Relaxed surfaces of GaIrO4 (Cmmm)

Miller indices refer to the conventional cell with roughly a = 6.4 Å, b = 6.4 Å, c = 3.1 Å. A slab's termination, or an adsorbate's site, needn't be the most stable one. Unless it was free, the lattice is the bulk crystal's, which may come from another functional.

A (100) slab with O added as an adsorbate (6 Ga, 6 Ir and 25 O atoms, net moment 0.2 μB), relaxed in RPBE with the first 22 atoms held:
37
Lattice="6.2218 0 0 0 6.4394 0 0 0 23.4124" pbc="T T F"
O 0 0 5.862
O 3.111 0 5.862
Ir 1.555 0 7.038
Ir 4.666 0 7.038
O 1.555 2.004 7.004
O 4.666 2.004 7.004
O 1.555 4.436 7.004
O 4.666 4.436 7.004
Ga 0 3.22 7.268
Ga 3.111 3.22 7.268
O 0 0 8.297
O 3.111 0 8.297
O 0 3.22 9.226
O 3.111 3.22 9.226
Ga 0 0 10.456
Ga 3.111 0 10.456
O 1.555 1.25 10.456
O 4.666 1.25 10.456
Ir 1.555 3.22 10.456
Ir 4.666 3.22 10.456
O 1.555 5.189 10.456
O 4.666 5.189 10.456
O 0.002 3.209 11.715
O 3.112 3.203 11.676
O 3.088 0.057 12.57
O 6.2 0.091 12.612
Ga 3.08 3.371 13.589
Ga 0.105 3.412 13.717
O 4.652 4.466 13.679
Ir 1.562 0.136 13.848
O 1.63 2.078 13.867
O 1.596 4.552 13.872
Ir 4.63 6.418 13.854
O 4.537 1.959 14.029
O 0.015 0.006 14.991
O 5.396 2.48 15.124
O 3.113 6.375 15.063

A (100) slab with O added as an adsorbate (6 Ga, 6 Ir and 25 O atoms), relaxed in RPBE with the first 22 atoms held:
37
Lattice="6.2218 0 0 0 6.4394 0 0 0 23.4124" pbc="T T F"
O 0 0 5.862
O 3.111 0 5.862
Ir 1.555 0 7.038
Ir 4.666 0 7.038
O 1.555 2.004 7.004
O 4.666 2.004 7.004
O 1.555 4.436 7.004
O 4.666 4.436 7.004
Ga 0 3.22 7.268
Ga 3.111 3.22 7.268
O 0 0 8.297
O 3.111 0 8.297
O 0 3.22 9.226
O 3.111 3.22 9.226
Ga 0 0 10.456
Ga 3.111 0 10.456
O 1.555 1.25 10.456
O 4.666 1.25 10.456
Ir 1.555 3.22 10.456
Ir 4.666 3.22 10.456
O 1.555 5.189 10.456
O 4.666 5.189 10.456
O 0 3.22 11.688
O 3.11 3.22 11.689
O 3.109 0 12.6
O 6.22 0 12.63
Ga 3.106 3.22 13.648
Ga 6.218 3.22 13.639
Ir 1.581 0 13.868
Ir 4.631 0 13.867
O 1.553 2.004 13.923
O 4.661 2.004 13.924
O 1.553 4.435 13.923
O 4.661 4.436 13.924
O 3.103 0 15.052
O 6.215 0 15.121
O 6.215 0 16.426

A (100) slab with Cl added as an adsorbate (1 Cl, 6 Ga, 6 Ir and 24 O atoms), relaxed in RPBE with the first 22 atoms held:
37
Lattice="6.2218 0 0 0 6.4394 0 0 0 23.4124" pbc="T T F"
O 0 0 5.862
O 3.111 0 5.862
Ir 1.555 0 7.038
Ir 4.666 0 7.038
O 1.555 2.004 7.004
O 4.666 2.004 7.004
O 1.555 4.436 7.004
O 4.666 4.436 7.004
Ga 0 3.22 7.268
Ga 3.111 3.22 7.268
O 0 0 8.297
O 3.111 0 8.297
O 0 3.22 9.226
O 3.111 3.22 9.226
Ga 0 0 10.456
Ga 3.111 0 10.456
O 1.555 1.25 10.456
O 4.666 1.25 10.456
Ir 1.555 3.22 10.456
Ir 4.666 3.22 10.456
O 1.555 5.189 10.456
O 4.666 5.189 10.456
O 0 3.22 11.666
O 3.111 3.22 11.668
O 0 0 12.602
O 3.111 0 12.566
Ga 3.111 3.222 13.614
Ir 1.568 0.002 13.848
Ir 4.653 0.002 13.848
O 1.583 1.978 13.839
O 4.639 1.978 13.839
O 1.582 4.463 13.84
O 4.64 4.463 13.84
Ga 0 3.221 14.153
O 0 0.001 14.991
O 3.111 0 15.048
Cl 0 3.213 16.371

A (100) slab (6 Ga, 6 Ir and 24 O atoms), relaxed in RPBE with the first 22 atoms held:
36
Lattice="6.2218 0 0 0 6.4394 0 0 0 23.4124" pbc="T T F"
O 0 0 5.862
O 3.111 0 5.862
Ir 1.555 0 7.038
Ir 4.666 0 7.038
O 1.555 2.004 7.004
O 4.666 2.004 7.004
O 1.555 4.436 7.004
O 4.666 4.436 7.004
Ga 0 3.22 7.268
Ga 3.111 3.22 7.268
O 0 0 8.297
O 3.111 0 8.297
O 0 3.22 9.226
O 3.111 3.22 9.226
Ga 0 0 10.456
Ga 3.111 0 10.456
O 1.555 1.25 10.456
O 4.666 1.25 10.456
Ir 1.555 3.22 10.456
Ir 4.666 3.22 10.456
O 1.555 5.189 10.456
O 4.666 5.189 10.456
O 0 3.22 11.687
O 3.111 3.219 11.687
O 0 0.001 12.615
O 3.111 0 12.614
Ga 0 3.22 13.645
Ga 3.111 3.22 13.644
Ir 1.556 0 13.873
Ir 4.666 0 13.873
O 1.556 2.003 13.908
O 4.666 2.003 13.908
O 1.556 4.436 13.908
O 4.666 4.437 13.908
O 0 0 15.049
O 3.111 0 15.051
